Relaxed structures from a DFT study of interstitial F at the threading screw (c-type) dislocation in GaN (P63mc)

They can include metastable forms and reference structures, such as a clean host or a free molecule. Learned potentials proposed many of the starting structures, and made any amorphous part.

The host after the guest has left (336 Ga and 336 N atoms), relaxed in r2SCAN:
672
Lattice="17.5781 -19.2567 2.5678 20.6375 19.2567 -2.5087 0 0 10.3674" pbc="T T T"
N 16.961 10.539 -1.32
N 23.31 10.566 -1.311
N 15.373 13.305 -1.348
N 24.896 13.328 -1.295
N 20.136 10.554 -1.238
N 18.543 13.314 -1.166
N 21.72 13.325 -1.154
N 23.293 16.092 -0.985
Ga 13.747 8.7 -0.899
Ga 26.52 8.726 -0.911
N 20.115 16.083 -0.929
Ga 15.343 11.453 -0.771
Ga 15.342 5.95 -0.652
Ga 24.911 5.996 -0.71
Ga 16.938 8.704 -0.672
Ga 23.325 8.73 -0.681
Ga 24.925 11.475 -0.741
Ga 20.133 8.717 -0.598
Ga 18.535 11.459 -0.603
Ga 21.73 11.471 -0.595
Ga 18.538 5.964 -0.511
Ga 21.728 5.978 -0.528
Ga 16.934 14.206 -0.536
Ga 23.323 14.221 -0.507
Ga 23.319 3.242 -0.377
Ga 20.127 14.212 -0.444
Ga 16.951 3.213 -0.33
Ga 20.14 3.225 -0.291
N 4.25 3.242 -0.247
Ga 18.517 16.955 -0.213
Ga 21.705 16.964 -0.214
Ga 12.199 0.461 0.02
Ga 15.385 0.466 -0.011
Ga 18.569 0.47 -0.003
Ga 21.741 0.483 -0.004
N 32.821 3.215 -0.01
N 7.496 3.232 0.063
N 9.266 0.388 0.234
Ga 2.635 2.289 0.235
Ga 23.385 -2.26 0.377
Ga 5.829 2.287 0.356
Ga 34.463 2.263 0.385
N 31.225 5.956 0.444
Ga 13.826 -2.285 0.476
N 9.052 5.954 0.511
N 28.255 -3.179 0.558
Ga 26.568 -2.236 0.624
Ga 31.276 2.241 0.636
N 29.588 3.185 0.577
N 10.619 8.711 0.713
N 29.654 8.726 0.711
Ga 24.98 -5.011 0.8
N 8.949 -3.148 0.771
N 10.74 3.216 0.813
Ga 32.869 5.013 0.83
N 29.786 -5.953 0.858
N 7.431 -5.927 0.91
Ga 12.244 -5.026 0.9
Ga 10.635 -2.246 0.933
Ga 9.051 2.387 0.876
Ga 7.394 5.034 0.878
N 28.061 5.958 0.886
N 12.22 5.949 0.981
N 26.484 8.729 1.044
Ga 10.65 -7.775 1.127
Ga 26.566 -7.778 1.102
N 13.79 8.703 1.057
Ga 28.143 -4.999 1.237
N 31.355 -3.166 1.249
N 24.896 5.957 1.244
Ga 8.985 7.782 1.162
N 15.384 11.453 1.183
N 24.898 11.495 1.214
N 5.815 -3.165 1.314
N 26.49 3.173 1.267
Ga 29.705 5.003 1.264
N 15.369 5.924 1.305
N 16.959 8.693 1.282
N 23.309 8.723 1.273
Ga 9.064 -4.987 1.354
N 13.8 3.139 1.44
Ga 10.582 5.026 1.398
N 18.548 5.936 1.443
N 21.726 5.948 1.426
N 20.134 8.708 1.355
N 18.55 11.465 1.351
N 21.722 11.481 1.358
N 16.973 14.224 1.418
N 23.308 14.251 1.448
Ga 7.478 -7.774 1.484
Ga 29.735 -7.79 1.48
Ga 28.113 7.794 1.514
N 20.136 14.235 1.509
N 34.515 -3.174 1.561
N 16.971 3.167 1.627
N 23.33 3.181 1.58
Ga 12.161 7.789 1.552
Ga 31.322 -5.044 1.743
Ga 29.716 -2.254 1.717
N 7.164 -0.371 1.663
N 29.592 -0.303 1.659
N 28.251 0.313 1.657
Ga 28.13 2.263 1.732
N 20.151 3.179 1.665
Ga 13.753 10.54 1.674
Ga 26.523 10.562 1.7
N 18.548 16.99 1.74
N 21.715 17 1.741
Ga 5.877 -5.033 1.779
N 4.165 -0.391 1.809
Ga 26.525 5.05 1.766
Ga 24.928 7.809 1.824
Ga 7.398 -2.254 1.887
N 1.023 -0.411 1.863
N 32.855 -0.395 1.906
N 36.061 -0.415 1.942
N 15.415 0.395 1.945
N 24.988 0.404 1.911
Ga 13.75 5.028 1.874
Ga 15.344 7.784 1.851
Ga 16.946 10.531 1.91
Ga 23.333 10.559 1.919
Ga 15.361 13.267 1.882
Ga 24.93 13.316 1.932
N 12.252 0.291 1.975
N 18.59 0.417 1.953
N 21.778 0.423 1.954
Ga 18.541 7.792 1.999
Ga 21.736 7.804 1.99
Ga 20.139 10.546 1.993
Ga 12.229 2.22 2.056
Ga 16.948 5.042 2.097
Ga 23.336 5.057 2.055
Ga 18.542 13.285 2.063
Ga 21.734 13.301 2.075
Ga 4.25 -2.28 2.19
Ga 32.902 -2.302 2.215
Ga 24.944 2.308 2.229
N 2.619 2.351 2.192
Ga 20.143 5.051 2.151
Ga 23.325 16.056 2.242
N 15.401 -16.031 2.305
N 18.612 -16.023 2.253
N 17.017 -2.338 2.273
N 20.21 -2.327 2.255
N 23.414 -2.325 2.336
Ga 8.806 0.343 2.309
Ga 15.38 2.287 2.316
N 34.433 2.333 2.345
N 5.805 2.381 2.305
Ga 20.131 16.039 2.298
N 13.837 -2.362 2.428
Ga 18.563 2.299 2.388
Ga 21.752 2.308 2.374
N 17.001 -13.292 2.499
N 20.212 -13.284 2.512
N 18.614 -5.072 2.481
N 21.814 -5.063 2.536
N 13.788 -13.296 2.64
N 18.608 -10.55 2.604
N 17.01 -7.816 2.625
N 20.213 -7.807 2.617
N 15.418 -5.083 2.578
N 26.646 -2.359 2.605
Ga 2.602 0.462 2.594
Ga 5.719 0.474 2.586
N 31.201 2.367 2.617
N 23.426 -13.285 2.696
N 15.401 -10.557 2.675
N 21.816 -10.544 2.688
Ga 13.847 -0.461 2.749
Ga 17.007 -0.454 2.694
Ga 26.59 -0.451 2.692
Ga 20.186 -0.445 2.692
Ga 23.379 -0.431 2.708
Ga 34.464 0.436 2.705
Ga 31.255 0.457 2.692
Ga 37.653 0.451 2.678
Ga 17.018 -16.975 2.806
N 13.811 -7.82 2.785
N 23.415 -7.798 2.765
N 25.013 -5.049 2.756
N 8.964 2.27 2.831
N 7.422 5.062 2.832
N 32.837 5.055 2.786
N 12.196 -10.544 2.893
N 25.019 -10.543 2.927
N 12.232 -5.093 2.852
N 10.68 -2.422 2.893
Ga 18.617 -3.202 2.972
Ga 21.804 -3.188 3.01
Ga 4.202 3.213 2.979
Ga 15.415 -14.23 3.119
Ga 18.607 -14.222 3.059
Ga 21.794 -14.218 3.15
N 10.608 -7.775 3.085
N 26.608 -7.781 3.059
Ga 15.444 -3.213 3.061
Ga 10.719 -0.536 3.105
N 9.031 7.77 3.12
Ga 17.014 -11.474 3.232
Ga 20.201 -11.465 3.241
Ga 17.027 -5.964 3.198
Ga 20.209 -5.951 3.181
N 28.218 -5.024 3.199
Ga 25.002 -3.164 3.195
Ga 32.846 3.168 3.211
N 29.631 5.03 3.226
Ga 15.428 -8.725 3.333
Ga 18.613 -8.714 3.254
Ga 21.798 -8.705 3.327
Ga 23.393 -5.94 3.319
N 9.01 -4.993 3.316
Ga 7.378 3.181 3.274
Ga 13.824 -11.477 3.374
Ga 23.386 -11.463 3.409
N 7.432 -7.757 3.441
N 29.785 -7.787 3.437
Ga 13.852 -5.979 3.375
Ga 12.303 -3.243 3.358
N 10.626 4.973 3.36
N 12.202 7.755 3.51
N 28.067 7.795 3.471
Ga 12.237 -8.712 3.556
Ga 24.978 -8.703 3.552
Ga 26.565 -5.933 3.635
N 13.787 10.532 3.63
Ga 10.646 -11.477 3.657
Ga 10.655 -5.938 3.716
N 31.403 -5.058 3.696
N 5.845 -4.982 3.738
N 29.929 -2.317 3.661
N 27.917 2.319 3.677
N 26.446 5.064 3.719
Ga 8.978 5.927 3.735
Ga 31.284 5.936 3.669
N 26.487 10.564 3.656
Ga 28.216 -3.196 3.793
N 7.43 -2.173 3.846
Ga 29.628 3.2 3.812
N 13.793 4.987 3.832
N 15.373 7.766 3.806
N 24.889 7.811 3.778
N 15.373 13.305 3.835
Ga 9.062 -8.701 3.884
Ga 28.149 -8.708 3.894
N 21.72 7.797 3.943
Ga 10.57 8.701 3.94
Ga 29.701 8.714 3.938
N 16.961 10.539 3.864
N 20.136 10.554 3.946
N 23.31 10.566 3.873
N 24.896 13.328 3.888
Ga 9.08 -3.168 3.975
N 12.241 2.177 4.001
Ga 10.565 3.139 4.005
N 23.298 5.04 4.008
N 18.548 7.782 3.952
N 18.543 13.314 4.017
N 21.72 13.325 4.03
Ga 29.745 -5.962 4.086
Ga 7.478 -5.934 4.137
N 4.256 -2.234 4.146
N 16.963 5.013 4.051
N 20.134 5.028 4.104
Ga 28.104 5.968 4.114
N 32.987 -2.274 4.166
N 24.86 2.28 4.181
Ga 12.152 5.933 4.208
N 23.293 16.092 4.199
N 15.381 2.247 4.269
N 18.555 2.264 4.342
N 21.72 2.274 4.327
Ga 13.747 8.7 4.285
Ga 26.52 8.726 4.272
N 20.115 16.083 4.254
Ga 15.343 11.453 4.413
Ga 24.925 11.475 4.443
Ga 31.372 -3.278 4.483
Ga 5.898 -3.178 4.538
N 2.649 0.501 4.547
N 5.851 0.536 4.519
Ga 26.475 3.283 4.501
Ga 15.342 5.95 4.531
Ga 24.911 5.996 4.474
Ga 16.938 8.704 4.511
Ga 23.325 8.73 4.503
N 16.978 -0.492 4.649
N 20.159 -0.483 4.646
N 37.683 0.49 4.631
Ga 20.133 8.717 4.585
Ga 18.535 11.459 4.581
Ga 21.73 11.471 4.588
Ga 16.934 14.206 4.648
Ga 29.864 -0.609 4.695
N 13.777 -0.51 4.705
N 23.317 -0.479 4.662
N 26.414 -0.474 4.654
N 31.425 0.475 4.653
N 34.525 0.485 4.658
Ga 27.977 0.609 4.709
Ga 13.742 3.2 4.663
Ga 18.538 5.964 4.672
Ga 21.728 5.978 4.656
Ga 20.127 14.212 4.74
Ga 23.323 14.221 4.677
N 17.002 -16.92 4.763
Ga 34.529 -3.235 4.788
Ga 23.319 3.242 4.807
N 18.602 -3.228 4.928
Ga 7.509 -0.404 4.902
N 4.25 3.242 4.936
Ga 16.951 3.213 4.854
Ga 20.14 3.225 4.893
N 18.603 -14.176 5.014
N 15.394 -3.234 5.017
N 21.809 -3.221 4.967
Ga 4.261 -0.45 5.043
Ga 18.517 16.955 4.97
Ga 21.705 16.964 4.97
N 15.4 -14.187 5.074
N 21.802 -14.165 5.104
N 20.215 -5.963 5.136
Ga 1.064 -0.462 5.091
Ga 32.952 -0.508 5.124
N 10.467 -0.407 5.087
Ga 24.891 0.513 5.13
N 17.005 -11.446 5.186
N 20.209 -11.438 5.194
N 18.611 -8.705 5.207
N 17.007 -5.97 5.153
N 25.025 -3.212 5.156
Ga 36.104 -0.477 5.167
Ga 12.199 0.461 5.203
Ga 15.385 0.466 5.172
Ga 18.569 0.47 5.18
Ga 21.741 0.483 5.18
N 7.496 3.232 5.246
N 32.82 3.215 5.173
N 13.8 -11.454 5.329
N 15.404 -8.711 5.288
N 21.818 -8.702 5.282
N 13.797 -5.967 5.332
N 23.425 -5.959 5.277
N 12.168 -3.208 5.322
N 23.413 -11.446 5.363
N 9.266 0.388 5.418
Ga 2.635 2.289 5.419
Ga 15.408 -16.066 5.531
Ga 18.599 -16.051 5.481
N 12.199 -8.707 5.513
N 25.019 -8.712 5.508
Ga 17.008 -2.285 5.501
Ga 20.196 -2.278 5.482
Ga 5.829 2.287 5.54
N 10.606 -11.469 5.614
N 26.624 -5.952 5.594
Ga 23.385 -2.26 5.56
Ga 34.463 2.263 5.569
N 31.225 5.956 5.628
Ga 17.007 -13.306 5.728
Ga 20.193 -13.296 5.74
N 10.591 -5.938 5.676
Ga 18.611 -5.036 5.711
N 28.256 -3.179 5.741
Ga 13.826 -2.285 5.66
N 9.052 5.954 5.694
Ga 18.605 -10.546 5.834
N 9.02 -8.702 5.84
Ga 20.204 -7.787 5.847
Ga 15.426 -5.041 5.808
Ga 21.799 -5.027 5.764
Ga 26.569 -2.236 5.808
Ga 31.276 2.241 5.82
N 29.588 3.185 5.76
Ga 13.821 -13.316 5.866
Ga 23.377 -13.299 5.922
Ga 15.419 -10.554 5.904
Ga 21.793 -10.541 5.917
N 28.197 -8.724 5.851
Ga 17.017 -7.795 5.855
N 10.619 8.711 5.897
N 29.654 8.726 5.895
Ga 13.831 -7.796 6.015
Ga 23.391 -7.782 5.993
N 29.786 -5.953 6.041
Ga 24.98 -5.011 5.984
N 8.949 -3.148 5.955
N 10.74 3.216 5.996
Ga 32.869 5.013 6.013
Ga 12.235 -10.552 6.12
N 7.431 -5.927 6.094
Ga 12.244 -5.026 6.083
Ga 10.635 -2.246 6.117
Ga 9.051 2.386 6.06
Ga 7.394 5.034 6.062
N 28.061 5.958 6.07
Ga 24.978 -10.549 6.154
N 12.22 5.949 6.165
N 13.79 8.703 6.241
N 26.484 8.729 6.228
Ga 10.65 -7.775 6.311
Ga 26.566 -7.778 6.286
Ga 8.985 7.782 6.345
Ga 28.143 -4.999 6.421
N 31.355 -3.166 6.433
Ga 29.705 5.003 6.448
N 24.896 5.957 6.427
N 15.384 11.453 6.367
N 24.898 11.495 6.398
Ga 9.064 -4.987 6.538
N 5.815 -3.165 6.498
N 26.49 3.173 6.45
N 15.369 5.924 6.488
N 16.959 8.693 6.466
N 20.134 8.708 6.539
N 23.309 8.723 6.457
N 18.55 11.465 6.534
N 21.722 11.481 6.542
N 13.8 3.139 6.624
Ga 10.582 5.026 6.582
N 18.548 5.936 6.627
N 21.726 5.948 6.61
N 16.973 14.224 6.601
N 23.308 14.251 6.632
Ga 7.478 -7.774 6.667
Ga 29.735 -7.79 6.663
N 34.515 -3.174 6.745
Ga 12.161 7.789 6.735
Ga 28.113 7.794 6.697
N 20.136 14.235 6.693
N 7.164 -0.371 6.847
N 29.592 -0.303 6.843
N 28.251 0.313 6.841
N 16.971 3.167 6.811
N 20.151 3.179 6.849
N 23.33 3.181 6.764
Ga 31.322 -5.044 6.927
Ga 29.716 -2.255 6.901
Ga 28.13 2.263 6.916
Ga 13.753 10.54 6.858
Ga 26.523 10.562 6.884
N 18.548 16.989 6.924
N 21.715 17 6.924
Ga 5.877 -5.033 6.963
N 1.023 -0.411 7.047
N 4.165 -0.391 6.993
Ga 26.525 5.05 6.95
Ga 15.344 7.784 7.035
Ga 24.928 7.809 7.007
Ga 7.398 -2.254 7.07
N 32.855 -0.395 7.089
N 36.061 -0.415 7.126
N 15.415 0.395 7.128
N 18.59 0.417 7.136
N 21.778 0.423 7.138
N 24.988 0.404 7.095
Ga 13.75 5.028 7.058
Ga 16.946 10.531 7.094
Ga 23.333 10.559 7.103
Ga 15.361 13.267 7.065
Ga 24.93 13.316 7.116
N 12.252 0.291 7.158
Ga 12.229 2.22 7.239
Ga 23.336 5.057 7.239
Ga 18.541 7.792 7.183
Ga 21.736 7.804 7.174
Ga 20.139 10.546 7.176
Ga 18.543 13.285 7.246
Ga 16.948 5.042 7.281
Ga 20.143 5.051 7.335
Ga 21.734 13.301 7.259
N 18.612 -16.023 7.437
Ga 4.25 -2.28 7.374
N 20.209 -2.327 7.439
Ga 32.902 -2.302 7.399
Ga 24.944 2.308 7.413
N 2.619 2.351 7.375
Ga 23.325 16.056 7.425
N 15.401 -16.031 7.489
N 17.017 -2.338 7.456
N 23.414 -2.325 7.52
Ga 8.806 0.343 7.493
Ga 15.38 2.287 7.499
N 34.433 2.333 7.529
N 5.805 2.381 7.489
Ga 20.132 16.039 7.482
N 13.837 -2.362 7.612
Ga 18.563 2.299 7.572
Ga 21.752 2.308 7.558
N 17.001 -13.292 7.683
N 20.212 -13.284 7.695
N 18.614 -5.072 7.665
N 21.814 -5.063 7.719
N 13.788 -13.296 7.824
N 18.608 -10.55 7.788
N 17.01 -7.816 7.809
N 20.213 -7.807 7.801
N 15.418 -5.083 7.761
N 26.646 -2.359 7.788
Ga 2.602 0.462 7.778
Ga 5.719 0.474 7.77
N 31.201 2.367 7.801
N 23.426 -13.285 7.88
N 15.401 -10.557 7.859
N 21.816 -10.544 7.872
N 23.415 -7.798 7.948
N 25.013 -5.049 7.939
Ga 13.847 -0.461 7.933
Ga 17.007 -0.454 7.877
Ga 26.59 -0.451 7.876
Ga 20.186 -0.445 7.875
Ga 23.379 -0.431 7.892
Ga 34.464 0.436 7.889
Ga 31.255 0.458 7.876
Ga 37.653 0.451 7.861
Ga 17.018 -16.975 7.99
N 13.811 -7.82 7.969
N 12.232 -5.093 8.036
N 8.964 2.271 8.015
N 7.422 5.062 8.016
N 32.837 5.055 7.97
N 12.196 -10.544 8.076
N 25.019 -10.543 8.111
N 10.68 -2.422 8.077
Ga 18.607 -14.222 8.243
N 26.608 -7.781 8.243
Ga 15.444 -3.213 8.244
Ga 18.617 -3.202 8.156
Ga 21.804 -3.188 8.194
Ga 4.202 3.213 8.162
Ga 15.415 -14.23 8.303
Ga 21.794 -14.218 8.334
N 10.608 -7.775 8.268
Ga 10.719 -0.536 8.289
N 9.031 7.77 8.304
Ga 17.014 -11.474 8.415
Ga 20.201 -11.465 8.424
Ga 18.613 -8.714 8.438
Ga 17.027 -5.964 8.382
Ga 20.209 -5.951 8.365
N 28.218 -5.024 8.382
Ga 25.002 -3.164 8.378
Ga 32.845 3.168 8.395
N 29.631 5.03 8.409
Ga 15.428 -8.725 8.517
Ga 21.798 -8.705 8.511
Ga 23.393 -5.94 8.503
N 9.01 -4.993 8.499
Ga 12.303 -3.243 8.542
Ga 7.378 3.181 8.458
N 10.626 4.973 8.544
Ga 13.824 -11.477 8.557
Ga 23.386 -11.463 8.592
N 7.432 -7.757 8.625
N 29.785 -7.787 8.621
Ga 13.852 -5.979 8.559
Ga 12.237 -8.712 8.74
Ga 24.978 -8.703 8.735
N 12.202 7.755 8.693
N 28.067 7.795 8.654
Ga 10.646 -11.477 8.84
Ga 26.565 -5.932 8.818
N 29.929 -2.317 8.844
N 13.787 10.532 8.814
N 26.487 10.564 8.839
Ga 10.655 -5.938 8.9
N 31.403 -5.058 8.879
N 5.845 -4.982 8.922
N 27.917 2.319 8.861
N 26.446 5.064 8.903
Ga 8.978 5.927 8.918
Ga 31.284 5.936 8.853
Ga 28.217 -3.196 8.977
N 7.43 -2.173 9.029
Ga 29.628 3.2 8.995
N 13.793 4.987 9.015
N 15.373 7.766 8.99
N 24.889 7.811 8.961
Ga 9.062 -8.701 9.067
Ga 28.149 -8.708 9.078
N 18.548 7.782 9.136
N 21.72 7.797 9.127
Ga 10.57 8.701 9.123
Ga 29.701 8.714 9.122
Ga 9.08 -3.168 9.159
N 12.241 2.177 9.184
Ga 10.565 3.139 9.188
N 16.963 5.013 9.235
N 23.298 5.04 9.192
Ga 29.745 -5.962 9.269
Ga 7.478 -5.934 9.321
N 4.256 -2.234 9.33
N 20.134 5.028 9.288
Ga 28.104 5.968 9.298
N 32.987 -2.274 9.35
N 24.86 2.28 9.365
Ga 12.152 5.933 9.392
N 15.381 2.247 9.453
N 18.555 2.264 9.526
N 21.72 2.274 9.511
Ga 31.372 -3.278 9.667
Ga 5.898 -3.178 9.722
N 2.649 0.501 9.731
N 5.851 0.536 9.702
Ga 26.475 3.283 9.684
N 16.978 -0.492 9.832
N 20.159 -0.483 9.83
N 23.317 -0.479 9.845
N 26.414 -0.474 9.838
N 31.426 0.475 9.837
N 34.525 0.484 9.842
N 37.683 0.49 9.815
Ga 13.742 3.2 9.846
N 17.002 -16.92 9.947
Ga 29.864 -0.609 9.879
N 13.777 -0.51 9.889
Ga 27.977 0.608 9.893
Ga 34.529 -3.236 9.972
N 18.602 -3.228 10.111
Ga 7.509 -0.404 10.085
N 18.603 -14.176 10.198
N 15.394 -3.234 10.201
N 21.809 -3.221 10.151
Ga 4.261 -0.45 10.226
N 15.4 -14.187 10.258
N 21.802 -14.165 10.287
N 17.007 -5.97 10.336
N 20.215 -5.963 10.32
N 25.025 -3.212 10.34
Ga 1.064 -0.462 10.275
Ga 32.952 -0.508 10.307
N 10.467 -0.407 10.27
Ga 24.891 0.513 10.314
N 17.005 -11.446 10.369
N 20.209 -11.438 10.378
N 18.611 -8.705 10.391
Ga 36.104 -0.477 10.351
N 13.8 -11.454 10.513
N 23.413 -11.446 10.547
N 15.404 -8.711 10.471
N 21.818 -8.702 10.465
N 13.797 -5.967 10.515
N 23.425 -5.959 10.46
N 12.168 -3.208 10.505
Ga 15.408 -16.066 10.715
Ga 18.599 -16.051 10.665
N 12.199 -8.707 10.697
N 25.019 -8.712 10.692
Ga 17.008 -2.285 10.685
Ga 20.196 -2.278 10.666
N 10.606 -11.469 10.798
N 26.624 -5.952 10.777
Ga 17.007 -13.306 10.911
Ga 20.193 -13.296 10.924
N 10.591 -5.938 10.859
Ga 18.611 -5.036 10.894
Ga 21.799 -5.027 10.948
Ga 18.605 -10.546 11.018
N 9.02 -8.702 11.024
N 28.197 -8.724 11.035
Ga 17.017 -7.795 11.039
Ga 20.204 -7.787 11.031
Ga 15.426 -5.041 10.991
Ga 13.821 -13.316 11.05
Ga 23.377 -13.299 11.106
Ga 15.419 -10.554 11.088
Ga 21.793 -10.541 11.1
Ga 13.831 -7.796 11.199
Ga 23.391 -7.782 11.177
Ga 12.235 -10.552 11.303
Ga 24.978 -10.549 11.338
